Relaxed point defects in Be2Ta (Fd-3m)

Each is one defect in a periodic cell, named by the atoms that it adds and removes. Nearby atoms may have rearranged, and its site needn't be the most stable one. Unless it was free, the lattice is the bulk crystal's, which may come from another functional.

One Ta vacancy (Be64Ta31), relaxed in r2SCAN:
95
Lattice="-6.5085 6.5085 -6.5085 6.5085 6.5085 -6.5085 6.5085 -6.5085 -6.5085" pbc="T T T"
Ta 5.73 5.73 -17.072
Be 6.509 3.256 -16.27
Be 3.256 6.509 -16.27
Ta 4.087 4.087 -15.465
Be 6.532 4.913 -14.668
Be 4.913 6.532 -14.668
Be 3.245 1.636 -14.644
Be 1.636 3.245 -14.644
Be 8.134 3.256 -14.645
Be 3.256 8.134 -14.645
Ta 5.66 2.428 -13.795
Ta 2.428 5.66 -13.795
Be 1.581 1.581 -13.094
Be 3.3 3.3 -13.094
Be 6.477 0.024 -12.993
Be 8.134 1.626 -13.016
Be 4.914 4.914 -13.049
Be 0.024 6.477 -12.993
Be 1.626 8.134 -13.016
Ta 10.569 0.794 -12.223
Ta 7.329 4.087 -12.223
Ta 4.087 7.329 -12.223
Ta 0.794 10.569 -12.223
Ta 3.902 0.98 -12.037
Ta 0.98 3.902 -12.037
Be 3.245 -1.627 -11.381
Be 1.581 -0.077 -11.436
Be 8.134 0.001 -11.391
Be -0.077 1.581 -11.436
Be 6.508 1.636 -11.381
Be -1.627 3.245 -11.381
Be 4.958 3.3 -11.436
Be 3.3 4.958 -11.436
Be 1.636 6.508 -11.381
Be 0.001 8.134 -11.391
Ta 5.66 -0.778 -10.589
Ta 8.949 2.441 -10.576
Ta -0.778 5.66 -10.589
Ta 5.66 5.66 -10.564
Ta 2.441 8.949 -10.576
Be 6.509 -3.253 -9.761
Be 1.636 -1.627 -9.772
Be 8.134 -1.628 -9.761
Be -1.627 1.636 -9.772
Be 6.508 3.245 -9.772
Be 8.134 4.881 -9.761
Be -3.253 6.509 -9.761
Be 3.245 6.508 -9.772
Be -1.628 8.134 -9.761
Be 4.881 8.134 -9.761
Be 3.3 -0.077 -9.717
Be 4.958 1.581 -9.717
Be -0.077 3.3 -9.717
Be 1.581 4.958 -9.717
Ta 0.98 0.98 -9.115
Ta 3.902 3.902 -9.115
Ta 4.087 -2.448 -8.93
Ta 7.329 0.794 -8.93
Ta -2.448 4.087 -8.93
Ta 0.794 7.329 -8.93
Be 6.477 4.858 -8.159
Be 4.858 6.477 -8.159
Be 6.532 -1.651 -8.104
Be 4.914 -0.032 -8.103
Be 3.3 1.581 -8.059
Be 1.581 3.3 -8.059
Be 8.134 3.256 -8.136
Be -0.032 4.914 -8.103
Be -1.651 6.532 -8.104
Be 3.256 8.134 -8.136
Ta 2.428 -0.778 -7.357
Ta -0.778 2.428 -7.357
Ta 5.66 2.453 -7.357
Ta 2.453 5.66 -7.357
Ta 5.73 -4.055 -7.287
Ta -4.055 5.73 -7.287
Be 3.256 -3.253 -6.508
Be 4.913 -1.651 -6.485
Be 0.024 0.024 -6.54
Be 1.636 1.636 -6.509
Be 3.245 3.245 -6.509
Be -3.253 3.256 -6.508
Be -1.651 4.913 -6.485
Be 4.858 4.858 -6.54
Be 6.476 6.476 -6.541
Ta 4.087 0.794 -5.688
Ta 0.794 4.087 -5.688
Be 3.256 -1.628 -4.883
Be 1.626 0.001 -4.883
Be 0.001 1.626 -4.883
Be -1.628 3.256 -4.883
Be 4.881 3.256 -4.883
Be 3.256 4.881 -4.883
Ta 2.441 2.441 -4.068
Ta 0.794 0.794 -2.448

One Be vacancy (Be63Ta32, net moment 1.4 μB), relaxed in r2SCAN:
95
Lattice="-6.5085 6.5085 -6.5085 6.5085 6.5085 -6.5085 6.5085 -6.5085 -6.5085" pbc="T T T"
Ta 5.692 5.69 -17.078
Ta 4.079 4.077 -15.467
Be 1.632 3.261 -14.647
Be 8.132 3.253 -14.64
Be 6.505 4.877 -14.639
Be 4.878 6.505 -14.641
Be 3.254 8.13 -14.641
Ta 5.691 2.436 -13.828
Ta 2.437 5.689 -13.828
Be 8.137 1.627 -13.014
Be 1.659 1.657 -12.992
Be 3.269 3.268 -13.018
Be 4.881 4.882 -13.013
Be 6.508 6.508 -13.015
Be 1.631 8.132 -13.014
Be 3.261 9.755 -13.017
Ta 4.051 0.806 -12.212
Ta 10.576 0.821 -12.201
Ta 0.805 4.048 -12.212
Ta 7.321 4.07 -12.2
Ta 4.068 7.321 -12.199
Ta 0.813 10.582 -12.204
Be 3.264 -1.63 -11.384
Be 1.659 0.025 -11.358
Be 8.138 0.005 -11.39
Be 6.506 1.626 -11.392
Be 0.025 1.657 -11.358
Be -1.63 3.261 -11.385
Be 4.883 3.253 -11.392
Be 3.253 4.881 -11.392
Be 1.625 6.504 -11.392
Be 0.003 8.132 -11.386
Ta 5.691 -0.81 -10.58
Ta 2.445 2.443 -10.572
Ta 8.959 2.431 -10.585
Ta -0.811 5.689 -10.58
Ta 5.698 5.699 -10.563
Ta 2.428 8.963 -10.589
Be 1.634 -1.63 -9.753
Be 8.132 -1.622 -9.764
Be 9.76 0.001 -9.76
Be -1.629 1.629 -9.757
Be 4.884 1.627 -9.762
Be 6.509 3.241 -9.779
Be 1.626 4.881 -9.764
Be 3.238 6.508 -9.779
Be -1.624 8.13 -9.763
Be 4.877 8.136 -9.771
Be 0.001 9.755 -9.757
Be 3.271 0 -9.746
Be -0.001 3.268 -9.748
Ta 0.805 0.806 -8.966
Ta 4.065 4.062 -8.952
Ta 4.077 -2.449 -8.94
Ta 7.32 0.818 -8.945
Ta -2.45 4.077 -8.938
Ta 0.818 7.321 -8.949
Be 6.483 4.857 -8.169
Be 4.848 6.487 -8.169
Be 6.505 -1.622 -8.141
Be 4.883 0.006 -8.134
Be 3.255 1.627 -8.133
Be 8.137 3.248 -8.14
Be 1.625 3.253 -8.134
Be 0.004 4.882 -8.136
Be -1.624 6.505 -8.139
Be -3.249 8.137 -8.137
Be 3.247 8.136 -8.14
Ta 5.691 -4.061 -7.326
Ta 2.437 -0.81 -7.326
Ta -0.811 2.436 -7.326
Ta 5.705 2.461 -7.312
Ta -4.061 5.69 -7.325
Ta 2.454 5.699 -7.319
Be 3.249 -3.25 -6.508
Be 4.876 -1.622 -6.512
Be 6.509 0 -6.508
Be 1.625 1.626 -6.511
Be 3.238 3.241 -6.508
Be -1.622 4.877 -6.512
Be 4.848 4.857 -6.534
Be 0.002 6.508 -6.509
Ta 4.072 0.818 -5.697
Ta 0.817 4.07 -5.696
Be 3.253 -1.622 -4.885
Be 1.627 0.005 -4.879
Be 0.003 1.627 -4.88
Be 4.877 3.248 -4.88
Be -1.623 3.253 -4.885
Be 3.249 4.882 -4.882
Ta 2.432 2.431 -4.058
Be 1.627 -1.626 -3.26
Be 3.257 0.001 -3.257
Be 0 3.258 -3.26
Ta 0.816 0.821 -2.441
